Relaxed crystal structures

Ba3In2O5F2 (I4/mmm), relaxed in r2SCAN:
{"group": "I4/mmm", "cell": {"a": 4.2, "c": 22.729}, "sites": [["Ba", "2a", 0, 0, 0], ["Ba", "4e", 0, 0, 0.1765], ["In", "4e", 0, 0, 0.4082], ["O", "2b", 0, 0, 0.5], ["O", "8g", 0, 0.5, 0.1039], ["F", "4e", 0, 0, 0.296]]}
